Relaxed structures from a DFT study of Sb on Mo's site in free-standing monolayer 2H-MoTe2

They can include metastable forms and reference structures, such as a clean host or a free molecule. Learned potentials proposed many of the starting structures, and made any amorphous part.

A slab (Mo35SbTe72, charge -2, net moment 1 μB), relaxed in r2SCAN+rVV10:
108
Lattice="21.2375 0 0 -10.6187 18.3922 0 0 0 20" pbc="T T F"
Te 0.046 2.323 8.079
Te 8.631 17.193 8.082
Te 7.076 2.034 8.213
Te 10.621 2.043 8.207
Te 14.164 2.04 8.213
Te 17.723 2.031 8.221
Te 5.302 5.116 8.21
Te 8.846 5.109 8.209
Te 12.39 5.11 8.206
Te 15.935 5.109 8.21
Te -1.773 5.17 8.201
Te 1.787 5.231 8.164
Te -3.537 8.191 8.196
Te -0.004 8.219 8.199
Te 3.54 8.208 8.196
Te 7.076 8.178 8.207
Te 10.619 8.18 8.208
Te 14.161 8.175 8.209
Te -5.288 11.226 8.194
Te -1.764 11.246 8.197
Te 1.759 11.248 8.197
Te 5.282 11.225 8.194
Te 8.84 11.246 8.212
Te 12.396 11.249 8.213
Te 6.984 14.232 8.164
Te -7.012 14.258 8.166
Te -3.515 14.293 8.21
Te -0.001 14.299 8.196
Te 3.501 14.29 8.202
Te -8.736 17.307 8.23
Te -5.233 17.338 8.165
Te 5.256 17.345 8.199
Te -1.745 17.361 8.196
Te 1.758 17.363 8.196
Te 3.511 2.028 8.251
Te 10.62 14.339 8.25
Sb 20.873 0.214 10
Mo 5.313 3.074 9.998
Mo 8.852 3.062 9.998
Mo 12.389 3.067 9.999
Mo 15.938 3.063 10
Mo -1.787 3.161 10
Mo 1.796 3.274 9.999
Mo 7.076 6.137 9.998
Mo 10.62 6.132 9.998
Mo 14.159 6.13 9.999
Mo -3.545 6.172 9.999
Mo 0.01 6.194 9.999
Mo 3.541 6.193 9.998
Mo -5.297 9.197 9.998
Mo -1.775 9.218 9.998
Mo 1.769 9.222 9.998
Mo 5.3 9.204 9.998
Mo 8.844 9.197 9.998
Mo 12.393 9.197 9.998
Mo -7.028 12.242 9.997
Mo -3.524 12.245 9.997
Mo 3.519 12.25 9.999
Mo 7.025 12.232 9.999
Mo -0.002 12.265 9.998
Mo 10.616 12.257 9.998
Mo -8.713 15.234 9.998
Mo 8.684 15.199 10
Mo -5.28 15.312 9.997
Mo -1.746 15.323 9.997
Mo 1.748 15.323 9.999
Mo 5.264 15.292 10
Mo -6.928 18.322 9.997
Mo -3.497 18.36 9.997
Mo 0.008 18.386 9.998
Mo 3.504 18.375 9.999
Mo 6.985 18.362 10
Te 3.512 2.027 11.745
Te 10.621 14.338 11.747
Te 7.076 2.034 11.782
Te 10.62 2.043 11.789
Te 14.163 2.04 11.786
Te 17.722 2.032 11.78
Te 5.302 5.115 11.786
Te 8.846 5.108 11.787
Te 12.389 5.11 11.791
Te 15.934 5.11 11.788
Te -1.773 5.171 11.798
Te 1.787 5.231 11.834
Te -3.538 8.192 11.801
Te -0.005 8.219 11.798
Te 3.54 8.208 11.801
Te 7.077 8.177 11.789
Te 10.619 8.18 11.788
Te 14.161 8.176 11.788
Te -5.288 11.226 11.801
Te -1.764 11.247 11.799
Te 1.758 11.248 11.799
Te 5.281 11.225 11.803
Te 8.841 11.245 11.784
Te 12.397 11.249 11.782
Te 6.984 14.231 11.835
Te -7.011 14.258 11.828
Te -3.516 14.293 11.785
Te -0.002 14.299 11.8
Te 3.5 14.289 11.796
Te -8.735 17.306 11.764
Te -5.233 17.338 11.829
Te 5.255 17.345 11.801
Te -1.746 17.361 11.799
Te 1.757 17.362 11.801
Te 0.047 2.324 11.921
Te 8.631 17.193 11.918

A slab (Mo35SbTe72, charge -2, net moment 3 μB), relaxed in r2SCAN+rVV10:
108
Lattice="21.2375 0 0 -10.6187 18.3922 0 0 0 20" pbc="T T F"
Te -0.049 2.322 8.089
Te -1.783 5.261 8.137
Te -6.955 14.218 8.139
Te 6.982 14.246 8.146
Te -8.632 17.187 8.089
Te 5.21 17.315 8.145
Te 3.519 2.031 8.217
Te 7.078 2.04 8.216
Te 10.62 2.046 8.21
Te 14.171 2.033 8.21
Te 5.306 5.109 8.216
Te 8.852 5.111 8.206
Te 12.398 5.108 8.214
Te 15.943 5.113 8.212
Te 1.772 5.172 8.21
Te -3.538 8.211 8.201
Te 0.01 8.227 8.201
Te 3.54 8.19 8.194
Te 7.082 8.174 8.21
Te 10.622 8.183 8.214
Te 14.163 8.177 8.206
Te -5.277 11.223 8.201
Te -1.756 11.248 8.197
Te 1.763 11.244 8.198
Te 5.29 11.221 8.203
Te 8.846 11.256 8.21
Te 12.4 11.251 8.213
Te -3.49 14.287 8.202
Te 0 14.297 8.198
Te 3.499 14.282 8.205
Te -5.254 17.341 8.211
Te 8.702 17.286 8.207
Te -1.756 17.363 8.195
Te 1.744 17.363 8.203
Te 17.758 2.009 8.285
Te 10.619 14.373 8.286
Sb 0.323 0.185 9.998
Mo 5.3 3.06 10.001
Mo 8.852 3.072 10.001
Mo 12.395 3.057 10
Mo 15.922 3.073 9.998
Mo 1.791 3.151 10
Mo -1.765 3.346 9.999
Mo 7.086 6.13 10.001
Mo 10.62 6.131 10.001
Mo 14.169 6.139 10
Mo -3.53 6.189 10
Mo -0.021 6.204 10
Mo 3.547 6.177 10.001
Mo -5.302 9.2 10.001
Mo -1.764 9.228 10.001
Mo 1.782 9.219 10.001
Mo 5.3 9.188 10
Mo 8.844 9.206 10
Mo 12.401 9.201 10
Mo -7.023 12.24 10.001
Mo 3.519 12.243 9.999
Mo 7.038 12.247 9.999
Mo -3.51 12.25 10.002
Mo 0.001 12.262 10.001
Mo 10.623 12.252 9.999
Mo -8.604 15.191 10
Mo 8.637 15.225 9.997
Mo -5.256 15.273 10.001
Mo -1.744 15.326 10.001
Mo 1.744 15.318 9.999
Mo 5.255 15.296 9.997
Mo 6.885 18.26 9.997
Mo -6.995 18.367 10.001
Mo -3.496 18.375 10.002
Mo -0.012 18.388 10
Mo 3.507 18.363 9.998
Te 17.757 2.008 11.71
Te 10.617 14.374 11.711
Te 3.518 2.031 11.785
Te 7.078 2.041 11.787
Te 10.621 2.046 11.791
Te 14.172 2.032 11.787
Te 5.306 5.109 11.787
Te 8.853 5.111 11.796
Te 12.398 5.107 11.786
Te 15.943 5.112 11.786
Te 1.772 5.171 11.791
Te -3.538 8.21 11.8
Te 0.01 8.226 11.801
Te 3.541 8.191 11.807
Te 7.082 8.175 11.791
Te 10.622 8.183 11.787
Te 14.162 8.176 11.795
Te -5.278 11.223 11.801
Te -1.755 11.248 11.806
Te 1.765 11.244 11.803
Te 5.291 11.222 11.795
Te 8.845 11.257 11.788
Te 12.399 11.251 11.787
Te 6.982 14.247 11.85
Te -3.49 14.288 11.801
Te 0.002 14.298 11.803
Te 3.501 14.283 11.793
Te -5.254 17.342 11.792
Te 5.21 17.315 11.85
Te 8.702 17.286 11.787
Te -1.755 17.363 11.807
Te 1.746 17.363 11.795
Te -0.05 2.321 11.91
Te -1.783 5.259 11.862
Te -6.956 14.218 11.863
Te -8.633 17.187 11.911

A slab (Mo35SbTe72, charge -2, net moment 5 μB), relaxed in r2SCAN+rVV10:
108
Lattice="21.2375 0 0 -10.6187 18.3922 0 0 0 20" pbc="T T F"
Te -1.762 5.228 8.125
Te -6.97 14.247 8.125
Te 6.942 14.222 8.125
Te 5.172 17.289 8.125
Te 3.547 2.045 8.242
Te 7.1 2.038 8.219
Te 10.633 2.045 8.207
Te 14.176 2.021 8.215
Te 0.037 2.269 8.178
Te 5.318 5.125 8.219
Te 8.865 5.115 8.208
Te 12.41 5.107 8.217
Te 15.957 5.102 8.215
Te 1.795 5.221 8.166
Te -3.539 8.195 8.204
Te 0.006 8.214 8.213
Te 3.547 8.204 8.193
Te 7.09 8.18 8.207
Te 10.63 8.189 8.216
Te 14.166 8.175 8.201
Te -5.289 11.225 8.204
Te -1.765 11.239 8.194
Te 1.751 11.237 8.194
Te 5.28 11.214 8.201
Te 8.841 11.261 8.215
Te 12.4 11.263 8.215
Te -3.5 14.286 8.213
Te -0.008 14.286 8.194
Te 3.478 14.267 8.206
Te 8.626 17.239 8.175
Te -8.632 17.285 8.177
Te -5.197 17.332 8.166
Te -1.738 17.357 8.193
Te 1.736 17.353 8.201
Te 17.768 1.997 8.286
Te 10.615 14.384 8.285
Mo 5.335 3.077 10.001
Mo 8.872 3.072 10.001
Mo 12.403 3.052 10.001
Mo 15.93 3.063 10
Mo -1.763 3.339 10
Mo 1.839 3.267 10
Mo 7.099 6.143 10.001
Mo 10.633 6.136 10.001
Mo 14.183 6.141 10.001
Mo -3.505 6.166 10.001
Mo 0.003 6.173 10.001
Mo 3.542 6.197 10.001
Mo -5.308 9.194 10.001
Mo -1.774 9.222 10.001
Mo 1.785 9.221 10.001
Mo 5.307 9.189 10.001
Mo 8.848 9.21 10
Mo 12.412 9.207 10
Mo -3.516 12.24 10.001
Mo 3.505 12.229 10
Mo 7.016 12.246 9.999
Mo -7.029 12.269 10
Mo -0.009 12.253 10.001
Mo 10.62 12.26 9.999
Mo -8.607 15.192 9.999
Mo 8.581 15.153 9.998
Mo -5.268 15.304 10
Mo -1.738 15.323 10.001
Mo 1.727 15.308 10
Mo 5.237 15.282 9.999
Mo 6.798 18.242 9.999
Mo -6.868 18.347 10
Mo 3.498 18.34 10
Mo -3.478 18.356 10.001
Mo -0.005 18.389 10.001
Sb 10.591 18.373 10
Te 17.768 1.996 11.713
Te 10.615 14.384 11.713
Te 3.547 2.044 11.759
Te 7.1 2.038 11.783
Te 10.633 2.045 11.795
Te 14.177 2.02 11.785
Te 0.036 2.269 11.823
Te 5.318 5.125 11.783
Te 8.865 5.115 11.794
Te 12.41 5.107 11.785
Te 15.957 5.101 11.786
Te 1.795 5.22 11.835
Te -3.539 8.194 11.797
Te 0.006 8.213 11.789
Te 3.547 8.204 11.809
Te 7.091 8.181 11.795
Te 10.63 8.19 11.785
Te 14.166 8.176 11.8
Te -5.289 11.226 11.797
Te -1.765 11.24 11.808
Te 1.752 11.238 11.807
Te 5.28 11.215 11.8
Te 8.841 11.262 11.785
Te 12.399 11.264 11.785
Te -3.5 14.286 11.789
Te -0.008 14.286 11.807
Te 3.479 14.267 11.794
Te 8.626 17.238 11.822
Te -8.633 17.284 11.822
Te -5.198 17.332 11.834
Te -1.738 17.357 11.809
Te 1.737 17.353 11.8
Te -1.763 5.227 11.875
Te -6.971 14.247 11.874
Te 6.943 14.222 11.873
Te 5.173 17.289 11.874

A slab (Mo35SbTe72, charge -2, net moment 1 μB), relaxed in HSE06:
108
Lattice="21.0747 0 0 -10.5374 18.2512 0 0 0 20" pbc="T T F"
Te 0.044 2.31 8.081
Te 8.558 17.058 8.082
Te 7.023 2.016 8.222
Te 10.54 2.026 8.216
Te 14.053 2.023 8.22
Te 17.584 2.015 8.226
Te -1.759 5.129 8.211
Te 5.262 5.076 8.219
Te 8.778 5.067 8.218
Te 12.294 5.069 8.213
Te 15.812 5.069 8.219
Te 1.773 5.199 8.165
Te -3.51 8.126 8.203
Te 3.513 8.145 8.204
Te 7.023 8.113 8.216
Te 10.538 8.115 8.218
Te 14.052 8.109 8.217
Te -0.005 8.156 8.207
Te -5.245 11.135 8.205
Te 5.24 11.135 8.203
Te -1.75 11.157 8.205
Te 1.745 11.159 8.206
Te 8.772 11.156 8.219
Te 12.303 11.161 8.222
Te -6.947 14.14 8.167
Te 6.921 14.115 8.164
Te -3.484 14.178 8.218
Te -0.001 14.187 8.204
Te 3.471 14.177 8.207
Te -8.663 17.169 8.246
Te -5.182 17.197 8.167
Te -1.729 17.226 8.205
Te 1.744 17.227 8.203
Te 5.215 17.209 8.21
Te 3.483 2.011 8.267
Te 10.537 14.229 8.267
Sb 20.702 0.216 9.999
Mo 8.786 3.036 9.999
Mo 12.295 3.044 10
Mo 15.815 3.037 10
Mo -1.779 3.132 10
Mo 5.278 3.052 9.999
Mo 1.774 3.27 10
Mo -3.518 6.124 10
Mo 0.012 6.149 10
Mo 3.515 6.147 10
Mo 7.023 6.089 10
Mo 10.539 6.082 10
Mo 14.049 6.081 10
Mo -5.256 9.12 9.999
Mo -1.762 9.146 9.999
Mo 5.259 9.131 10
Mo 8.776 9.124 10
Mo 12.3 9.124 9.999
Mo 1.755 9.15 10
Mo -6.972 12.146 9.999
Mo -3.494 12.148 9.999
Mo 6.97 12.133 10
Mo -0.002 12.168 9.999
Mo 3.49 12.155 10
Mo 10.533 12.154 9.999
Mo -8.624 15.106 9.998
Mo 8.592 15.079 10
Mo -5.232 15.188 9.999
Mo -1.73 15.203 9.999
Mo 1.734 15.204 9.999
Mo 5.218 15.166 10
Mo -6.856 18.166 9.998
Mo -3.468 18.216 9.999
Mo 0.01 18.243 9.999
Mo 3.474 18.234 9.999
Mo 6.933 18.225 10
Te 3.483 2.01 11.731
Te 10.538 14.229 11.731
Te -8.664 17.169 11.748
Te 7.023 2.015 11.776
Te 10.54 2.026 11.783
Te 14.053 2.023 11.78
Te 17.584 2.015 11.774
Te -1.759 5.129 11.788
Te 5.262 5.076 11.78
Te 8.778 5.067 11.781
Te 12.294 5.069 11.786
Te 15.812 5.069 11.78
Te 1.773 5.199 11.835
Te -3.51 8.126 11.796
Te 3.513 8.145 11.796
Te 7.023 8.113 11.784
Te 10.538 8.115 11.781
Te 14.052 8.11 11.782
Te -0.006 8.156 11.792
Te -5.245 11.135 11.794
Te 5.24 11.135 11.796
Te -1.75 11.158 11.794
Te 1.745 11.16 11.793
Te 8.772 11.156 11.78
Te 12.303 11.161 11.776
Te -6.947 14.141 11.83
Te 6.921 14.115 11.835
Te -3.484 14.178 11.78
Te -0.001 14.187 11.794
Te 3.471 14.178 11.792
Te -5.183 17.197 11.831
Te -1.729 17.226 11.794
Te 1.744 17.227 11.796
Te 5.215 17.209 11.789
Te 0.044 2.309 11.92
Te 8.559 17.059 11.918

A slab (Mo35SbTe72, charge -2, net moment 3 μB), relaxed in HSE06:
108
Lattice="21.0747 0 0 -10.5374 18.2512 0 0 0 20" pbc="T T F"
Te -0.049 2.308 8.084
Te -1.772 5.223 8.137
Te -6.9 14.106 8.137
Te 6.919 14.13 8.149
Te -8.563 17.055 8.085
Te 5.159 17.179 8.148
Te 3.489 2.015 8.22
Te 7.021 2.023 8.22
Te 10.534 2.028 8.214
Te 14.057 2.015 8.214
Te 1.755 5.13 8.219
Te 5.263 5.069 8.219
Te 8.782 5.071 8.207
Te 12.299 5.066 8.218
Te 15.817 5.073 8.216
Te -3.515 8.147 8.204
Te 3.51 8.127 8.196
Te 7.024 8.109 8.214
Te 10.537 8.119 8.218
Te 14.05 8.112 8.207
Te 0.007 8.163 8.202
Te -5.24 11.134 8.204
Te 5.244 11.131 8.208
Te -1.746 11.16 8.197
Te 1.746 11.156 8.201
Te 8.773 11.167 8.214
Te 12.301 11.162 8.215
Te -3.465 14.176 8.202
Te -0.003 14.186 8.201
Te 3.467 14.169 8.208
Te 8.625 17.148 8.218
Te -5.217 17.206 8.218
Te -1.745 17.228 8.195
Te 1.725 17.228 8.208
Te 17.62 1.994 8.297
Te 10.536 14.263 8.297
Sb 0.34 0.197 10.002
Mo 5.254 3.034 9.998
Mo 8.781 3.05 9.996
Mo 12.295 3.03 9.996
Mo 1.776 3.121 9.999
Mo 15.792 3.052 9.996
Mo -1.749 3.332 9.998
Mo -3.508 6.142 9.996
Mo 3.519 6.132 9.997
Mo 7.031 6.08 9.997
Mo 10.534 6.082 9.996
Mo 14.057 6.092 9.996
Mo -0.026 6.161 9.997
Mo -5.267 9.127 9.995
Mo 1.766 9.147 9.996
Mo 5.254 9.114 9.996
Mo 8.772 9.133 9.996
Mo 12.305 9.128 9.996
Mo -1.753 9.157 9.996
Mo -6.973 12.143 9.996
Mo 3.487 12.148 9.996
Mo 6.977 12.147 9.996
Mo -3.484 12.155 9.996
Mo -0.004 12.166 9.996
Mo 10.538 12.151 9.996
Mo -8.527 15.071 9.998
Mo -5.215 15.149 9.997
Mo 8.559 15.101 9.996
Mo -1.733 15.208 9.996
Mo 1.726 15.197 9.996
Mo 5.205 15.173 9.996
Mo 6.82 18.113 9.996
Mo -6.946 18.229 9.999
Mo -3.467 18.232 9.997
Mo -0.018 18.245 9.996
Mo 3.471 18.221 9.996
Te 17.619 1.993 11.697
Te 10.535 14.262 11.696
Te 3.49 2.015 11.777
Te 7.022 2.023 11.774
Te 10.535 2.028 11.779
Te 14.057 2.015 11.778
Te 1.755 5.132 11.777
Te 5.263 5.07 11.775
Te 8.782 5.071 11.786
Te 12.299 5.067 11.774
Te 15.817 5.073 11.776
Te -3.515 8.147 11.787
Te 3.51 8.127 11.798
Te 7.024 8.11 11.779
Te 10.537 8.119 11.774
Te 14.05 8.112 11.784
Te 0.006 8.164 11.79
Te -5.24 11.134 11.787
Te 5.244 11.132 11.785
Te -1.746 11.16 11.794
Te 1.746 11.156 11.791
Te 8.773 11.167 11.778
Te 12.302 11.162 11.776
Te 6.919 14.131 11.844
Te -3.464 14.175 11.79
Te -0.003 14.186 11.791
Te 3.467 14.169 11.784
Te -5.215 17.205 11.777
Te -1.744 17.227 11.798
Te 1.725 17.227 11.785
Te 5.16 17.179 11.844
Te 8.63 17.151 11.769
Te -0.05 2.311 11.916
Te -1.773 5.225 11.856
Te -6.899 14.104 11.856
Te -8.561 17.053 11.915

A slab (Mo35SbTe72, charge -2, net moment 1 μB), relaxed in HSE06:
108
Lattice="21.0747 0 0 -10.5374 18.2512 0 0 0 20" pbc="T T F"
Te -0.046 2.311 8.08
Te -8.56 17.056 8.081
Te 3.488 2.014 8.226
Te 7.02 2.022 8.221
Te 10.533 2.026 8.219
Te 14.05 2.015 8.224
Te 1.757 5.129 8.212
Te 5.261 5.068 8.221
Te 8.779 5.068 8.214
Te 12.295 5.066 8.22
Te 15.811 5.075 8.221
Te -1.775 5.2 8.165
Te -3.515 8.145 8.206
Te 3.509 8.127 8.204
Te 7.021 8.109 8.219
Te 10.535 8.114 8.22
Te 14.05 8.112 8.217
Te 0.004 8.156 8.209
Te -5.241 11.135 8.206
Te 5.244 11.135 8.207
Te -1.746 11.159 8.207
Te 1.749 11.158 8.207
Te 8.77 11.16 8.224
Te 12.301 11.155 8.221
Te -6.922 14.114 8.165
Te 6.946 14.14 8.17
Te -3.472 14.177 8.209
Te 0 14.187 8.207
Te 3.483 14.179 8.22
Te -5.217 17.208 8.212
Te -1.745 17.227 8.204
Te 1.728 17.226 8.207
Te 5.182 17.197 8.171
Te 8.663 17.169 8.248
Te 17.59 2.009 8.27
Te 10.535 14.228 8.269
Sb 0.378 0.219 9.999
Mo 5.257 3.035 10.001
Mo 8.777 3.044 10.001
Mo 12.288 3.035 10.002
Mo 1.777 3.132 10
Mo 15.795 3.051 10.002
Mo -1.775 3.271 10.001
Mo -3.516 6.146 10.001
Mo -0.014 6.149 10.001
Mo 3.516 6.125 10.001
Mo 7.025 6.08 10.001
Mo 10.533 6.081 10.002
Mo 14.05 6.088 10.002
Mo -5.262 9.13 10.001
Mo 1.762 9.146 10.001
Mo 5.255 9.12 10.001
Mo 8.773 9.124 10.001
Mo 12.298 9.123 10.001
Mo -1.756 9.151 10.001
Mo -6.972 12.133 10.001
Mo 3.493 12.148 10.002
Mo 6.971 12.145 10.002
Mo -3.49 12.155 10.001
Mo 0 12.168 10.001
Mo 10.54 12.153 10.001
Mo -8.592 15.077 10
Mo 8.623 15.107 10.001
Mo -5.22 15.164 10.001
Mo -1.736 15.204 10.001
Mo 1.73 15.202 10.002
Mo 5.231 15.188 10.002
Mo -6.937 18.224 10
Mo -3.475 18.233 10.001
Mo -0.012 18.242 10.002
Mo 3.466 18.216 10.002
Mo 6.857 18.165 10.002
Te 17.591 2.01 11.733
Te 10.536 14.229 11.733
Te 3.488 2.014 11.775
Te 7.019 2.022 11.781
Te 10.533 2.026 11.784
Te 14.051 2.015 11.779
Te 1.757 5.129 11.789
Te 5.261 5.068 11.781
Te 8.779 5.068 11.788
Te 12.295 5.066 11.783
Te 15.811 5.076 11.782
Te -1.775 5.199 11.836
Te -3.515 8.145 11.797
Te 3.508 8.126 11.798
Te 7.021 8.109 11.784
Te 10.535 8.114 11.783
Te 14.05 8.112 11.786
Te 0.004 8.156 11.793
Te -5.241 11.135 11.797
Te 5.244 11.134 11.796
Te -1.746 11.159 11.796
Te 1.749 11.157 11.796
Te 8.771 11.16 11.779
Te 12.301 11.155 11.781
Te -6.922 14.114 11.837
Te 6.947 14.14 11.833
Te -3.472 14.177 11.793
Te -0.001 14.187 11.796
Te 3.483 14.178 11.783
Te -5.218 17.208 11.789
Te -1.746 17.227 11.798
Te 1.727 17.226 11.796
Te 5.182 17.197 11.833
Te 8.664 17.169 11.753
Te -0.046 2.309 11.92
Te -8.561 17.057 11.919

A slab (Mo35SbTe72, charge -1), relaxed in HSE06:
108
Lattice="21.0747 0 0 -10.5374 18.2512 0 0 0 20" pbc="T T F"
Te 3.52 2.038 8.227
Te 7.032 2.023 8.225
Te 10.533 2.03 8.212
Te 14.034 2.022 8.225
Te 17.544 2.038 8.227
Te -0.005 2.265 8.243
Te 5.264 5.086 8.224
Te 8.779 5.072 8.212
Te 12.289 5.072 8.213
Te 15.803 5.086 8.225
Te -1.786 5.165 8.176
Te 1.78 5.166 8.175
Te -3.52 8.146 8.198
Te -0.004 8.134 8.229
Te 3.512 8.146 8.198
Te 7.021 8.113 8.212
Te 10.534 8.112 8.213
Te 14.046 8.114 8.212
Te -5.247 11.136 8.199
Te 5.239 11.136 8.198
Te 8.765 11.149 8.224
Te 12.301 11.15 8.225
Te -1.752 11.16 8.202
Te 1.743 11.16 8.202
Te -6.961 14.126 8.175
Te 6.953 14.126 8.174
Te -3.499 14.187 8.229
Te -0.004 14.187 8.202
Te 3.49 14.186 8.228
Te 10.532 14.184 8.227
Te -8.578 17.121 8.245
Te 8.572 17.122 8.243
Te -5.176 17.216 8.175
Te -1.731 17.226 8.198
Te 1.723 17.226 8.198
Te 5.169 17.215 8.176
Sb -0.003 0.002 10.004
Mo 5.271 3.048 10
Mo 8.787 3.046 9.999
Mo 12.279 3.046 9.999
Mo 15.794 3.048 10
Mo -1.851 3.213 10.001
Mo 1.84 3.214 10
Mo -0.004 6.094 10
Mo 7.028 6.093 9.999
Mo 10.534 6.085 9.999
Mo 14.039 6.093 10
Mo -3.509 6.153 10
Mo 3.502 6.152 10
Mo -5.266 9.131 10
Mo 5.258 9.131 9.999
Mo 8.774 9.117 9.999
Mo 12.292 9.118 10
Mo -1.773 9.152 9.999
Mo 1.765 9.151 9.999
Mo -6.968 12.142 10
Mo -3.502 12.147 9.999
Mo 3.494 12.147 9.999
Mo 6.961 12.142 9.999
Mo -0.005 12.17 9.999
Mo 10.532 12.162 10
Mo -8.682 15.048 10.001
Mo 8.673 15.049 10
Mo -5.266 15.207 10
Mo -1.733 15.21 9.999
Mo 1.725 15.21 9.999
Mo 5.257 15.206 9.999
Mo -6.835 18.245 10.001
Mo -3.462 18.214 10
Mo -0.004 18.245 9.999
Mo 3.453 18.213 10
Mo 6.827 18.247 10.001
Te 3.52 2.038 11.774
Te 7.033 2.023 11.774
Te 10.533 2.029 11.786
Te 14.033 2.022 11.775
Te 17.543 2.038 11.775
Te -0.005 2.267 11.76
Te 5.264 5.087 11.775
Te 8.779 5.072 11.786
Te 12.289 5.072 11.786
Te 15.803 5.087 11.775
Te -1.787 5.166 11.825
Te 1.78 5.167 11.825
Te -3.52 8.146 11.801
Te -0.004 8.135 11.77
Te 3.512 8.146 11.8
Te 7.021 8.114 11.786
Te 10.534 8.112 11.786
Te 14.046 8.114 11.787
Te -5.247 11.136 11.801
Te 5.238 11.136 11.8
Te 8.764 11.148 11.775
Te 12.301 11.149 11.775
Te -1.751 11.161 11.796
Te 1.743 11.161 11.796
Te -6.961 14.125 11.826
Te 6.952 14.125 11.825
Te -3.498 14.187 11.77
Te -0.004 14.187 11.796
Te 3.49 14.186 11.77
Te 10.532 14.184 11.774
Te -8.577 17.12 11.759
Te 8.57 17.121 11.76
Te -5.175 17.216 11.826
Te -1.73 17.226 11.801
Te 1.722 17.226 11.801
Te 5.168 17.214 11.824

A slab (Mo35SbTe72, charge -2, net moment 1 μB), relaxed in HSE06:
108
Lattice="21.0747 0 0 -10.5374 18.2512 0 0 0 20" pbc="T T F"
Te 7.024 2.016 8.226
Te 10.534 2.027 8.213
Te 14.042 2.015 8.223
Te 0.007 2.262 8.198
Te 5.262 5.083 8.223
Te 8.778 5.069 8.218
Te 12.296 5.068 8.218
Te 15.818 5.074 8.226
Te -1.766 5.177 8.161
Te 1.776 5.187 8.164
Te -3.511 8.139 8.202
Te 3.519 8.149 8.202
Te 7.026 8.116 8.213
Te 10.539 8.115 8.218
Te 14.053 8.109 8.213
Te 0.003 8.15 8.222
Te -5.238 11.129 8.202
Te 5.245 11.141 8.202
Te -1.745 11.158 8.202
Te 1.747 11.161 8.202
Te 8.772 11.161 8.226
Te 12.309 11.153 8.223
Te -6.932 14.119 8.164
Te 6.937 14.134 8.162
Te -3.479 14.174 8.221
Te -0.001 14.183 8.202
Te 3.478 14.178 8.221
Te -8.58 17.114 8.197
Te 8.576 17.127 8.197
Te -5.17 17.192 8.162
Te -1.732 17.223 8.202
Te 1.721 17.223 8.201
Te 5.157 17.196 8.163
Te 3.498 2.024 8.251
Te 17.574 2.017 8.252
Te 10.542 14.21 8.251
Sb 0.003 -0.001 10
Mo 8.785 3.038 10
Mo 12.285 3.037 10
Mo 15.792 3.042 10
Mo 5.277 3.055 10
Mo -1.81 3.256 10
Mo 1.806 3.261 10
Mo -3.496 6.143 10
Mo 0.005 6.126 10
Mo 7.025 6.095 10
Mo 10.538 6.084 10
Mo 14.052 6.089 10
Mo 3.507 6.154 10
Mo -5.26 9.123 10
Mo 5.267 9.134 10
Mo 8.776 9.125 10
Mo 12.304 9.12 10
Mo -1.763 9.154 10
Mo 1.768 9.157 10
Mo -6.961 12.136 10
Mo -3.49 12.142 10
Mo 3.492 12.147 10
Mo 0.001 12.167 10
Mo 6.966 12.152 10
Mo 10.545 12.155 10
Mo -8.614 15.057 10
Mo 8.625 15.056 10
Mo -5.233 15.183 10
Mo -1.727 15.201 10
Mo 1.724 15.203 10
Mo 5.23 15.193 10
Mo -6.813 18.192 10
Mo -3.468 18.208 10
Mo -0.005 18.245 10
Mo 3.454 18.212 10
Mo 6.81 18.183 10
Te 3.498 2.024 11.749
Te 17.574 2.016 11.749
Te 10.542 14.211 11.749
Te 7.024 2.016 11.774
Te 10.534 2.027 11.787
Te 14.042 2.015 11.777
Te 0.006 2.263 11.804
Te 5.262 5.083 11.777
Te 8.779 5.069 11.782
Te 12.296 5.068 11.782
Te 15.818 5.074 11.774
Te -1.766 5.178 11.839
Te 1.776 5.188 11.836
Te -3.511 8.139 11.797
Te 3.519 8.15 11.798
Te 7.026 8.116 11.787
Te 10.539 8.115 11.782
Te 14.053 8.109 11.787
Te 0.003 8.15 11.778
Te -5.238 11.129 11.798
Te 5.245 11.141 11.797
Te -1.744 11.158 11.798
Te 1.747 11.161 11.798
Te 8.772 11.161 11.774
Te 12.309 11.153 11.777
Te -6.931 14.119 11.836
Te 6.937 14.134 11.837
Te -3.479 14.174 11.778
Te -0.001 14.183 11.797
Te 3.478 14.178 11.778
Te -8.579 17.113 11.804
Te 8.575 17.126 11.803
Te -5.169 17.192 11.838
Te -1.732 17.223 11.797
Te 1.721 17.223 11.798
Te 5.156 17.195 11.836
